Relaxed structures: SrGeF6

One point defect at a time was put into SrGeF6: Ge vacancy; F interstitial; Cu interstitial. The perfect cell has 32 atoms. Its lattice was held, and the atoms relaxed.

SrGeF6 (R-3), relaxed in PBEsol:
{"group": "R-3", "cell": {"a": 5.655, "c": 14.571}, "sites": [["F", "18f", 0.0426, 0.7624, 0.5718], ["Ge", "3b", 0, 0, 0.5], ["Sr", "3a", 0, 0, 0]]}

A neutral Ge vacancy in SrGeF6 (R-3), 32-atom cell, spin-polarized, relaxed in PBEsol:
31
Lattice="0 -6.5293 -4.8571 -5.6545 3.2647 -4.8571 5.6545 3.2647 -4.8571" pbc="T T T"
F 1.13 2.145 -11.105
F -1.986 -2.418 -10.797
F 3.028 -0.428 -10.81
Sr 5.598 -3.238 -9.656
F -0.693 -0.298 -9.4
Sr -0.084 -2.559 -9.25
Sr -2.28 1.403 -9.261
F 0.986 0.124 -8.637
F 1.768 -3.956 -8.518
F 2.536 3.63 -8.55
F -4.207 0.346 -8.33
F -1.431 -4.274 -8.16
F -3.917 -3.754 -8.161
F 5.177 -1.322 -8.247
F -1.4 5.375 -8.087
F 2.366 0.459 -8.019
Ge 2.775 4.868 -7.255
Ge 2.718 -4.813 -7.227
Ge -5.582 0.023 -7.176
F -0.582 -1.967 -6.821
F -2.04 0.489 -6.83
F 1.19 -5.221 -6.366
F 1.323 4.238 -6.36
F 2.798 -3.251 -6.303
F 3.83 3.719 -6.348
F -0.345 -0.155 -6.186
F -5.039 1.379 -6.11
F 4.369 -0.324 -6.018
Sr -2.385 -1.427 -5.143
F -0.924 -2.067 -3.271
F 2.622 0.167 -3.319

A neutral F interstitial in SrGeF6 (R-3), 32-atom cell, spin-polarized, relaxed in PBEsol:
33
Lattice="0 -6.5293 -4.8571 -5.6545 3.2647 -4.8571 5.6545 3.2647 -4.8571" pbc="T T T"
Ge -0.095 2.971 -12.156
F 1.498 -1.807 -11.209
F 0.834 1.81 -11.126
F -2.096 0.042 -11.043
Sr 0.106 -3.096 -9.738
Sr 2.821 1.565 -9.727
Sr -2.988 1.681 -9.453
F -3.608 -3.708 -8.467
F 5.019 -1.581 -8.419
F 2.416 3.556 -8.441
F -1.2 5.436 -8.378
F 2.089 -3.348 -8.336
F -0.556 -1.315 -8.263
F -4.265 -0.052 -8.314
F 1.43 0.276 -8.255
F -0.96 1.22 -8.24
Ge 3.017 -4.509 -7.306
F -4.193 2.494 -7.301
Ge -0.031 0.061 -7.205
F 3.888 3.778 -6.369
F 1.534 -4.75 -6.291
F -2.171 -3.481 -6.344
F -1.77 4.028 -6.329
F 4.122 -0.446 -6.228
F -1.502 -0.176 -6.175
F 0.511 1.443 -6.167
F 0.88 -1.086 -6.139
F -5.168 1.035 -6.126
Sr -5.398 3.31 -5.152
F 2.435 0.691 -3.621
F -1.226 1.911 -3.576
F -0.961 -2.301 -3.42
Ge -2.696 1.673 -2.546

A neutral F interstitial in SrGeF6 (R-3), 32-atom cell, spin-polarized, relaxed in r2SCAN:
33
Lattice="0 -6.1211 -4.9159 -5.3011 3.0606 -4.9159 5.3011 3.0606 -4.9159" pbc="T T T"
Ge -0.158 2.755 -12.301
F 1.458 -1.5 -11.282
F 0.593 1.461 -11.312
F -1.72 0.022 -11.138
Sr 2.631 1.416 -9.938
Sr 0.111 -2.862 -9.762
F 4.464 -1.454 -8.561
F -3.052 -3.365 -8.503
F 2.131 3.285 -8.453
F 2.148 -2.894 -8.386
F -0.934 -1.129 -8.389
F -3.942 -0.272 -8.379
F 1.284 0.053 -8.419
F -0.867 1.422 -8.416
F -0.92 4.955 -8.387
Ge 2.9 -4.187 -7.397
Ge -0.176 0.148 -7.36
F -3.93 2.344 -7.391
F 1.384 -4.222 -6.401
F -1.626 -3.378 -6.393
F 3.662 -0.267 -6.396
F 3.61 3.255 -6.369
F -1.776 3.625 -6.4
F 0.491 -1.14 -6.279
F -1.653 0.178 -6.326
F 0.611 1.391 -6.332
F -4.715 0.853 -6.16
Sr -4.905 3.132 -5.117
Sr 2.347 -1.503 -4.748
F 2.156 0.774 -3.705
F -0.781 -1.997 -3.467
F -0.908 1.44 -3.543
Ge -2.383 1.467 -2.508

A neutral Cu interstitial in SrGeF6 (R-3), 32-atom cell, spin-polarized, relaxed in PBEsol:
33
Lattice="0 -6.5293 -4.8571 -5.6545 3.2647 -4.8571 5.6545 3.2647 -4.8571" pbc="T T T"
Ge -2.509 -1.435 -12.394
Ge 2.97 -1.583 -11.801
F -1.545 -0.289 -11.379
F 0.939 2.277 -11.007
F 1.463 -2.037 -10.9
Sr -5.16 -3.012 -9.701
Sr -0.098 -3.315 -9.629
Sr 2.753 1.755 -9.554
F -1.159 5.227 -8.786
F -0.933 -1.222 -8.609
F 0.956 0.488 -8.649
F 2.075 -3.534 -8.407
F 5.19 -1.337 -8.286
F -4.186 0.277 -8.304
F -1.485 1.276 -8.312
F 2.575 3.68 -8.178
F -3.643 -3.642 -7.904
F -1.164 -4.416 -7.849
Ge -0.35 0.08 -7.486
Cu -2.905 2.817 -7.331
F 0.74 -1.139 -6.706
F 0.236 1.41 -6.399
F -1.653 -0.296 -6.311
F 4.175 -0.206 -6.253
F -5.069 1.539 -6.298
F 1.759 -4.422 -6.001
F 3.963 3.779 -6.003
F -2.314 -3.559 -5.739
F -2.339 2.746 -5.596
Sr 2.561 -2.042 -5.424
F 1.872 -0.263 -4.062
F -0.93 -2.06 -3.463
Ge -0.004 -3.182 -2.393
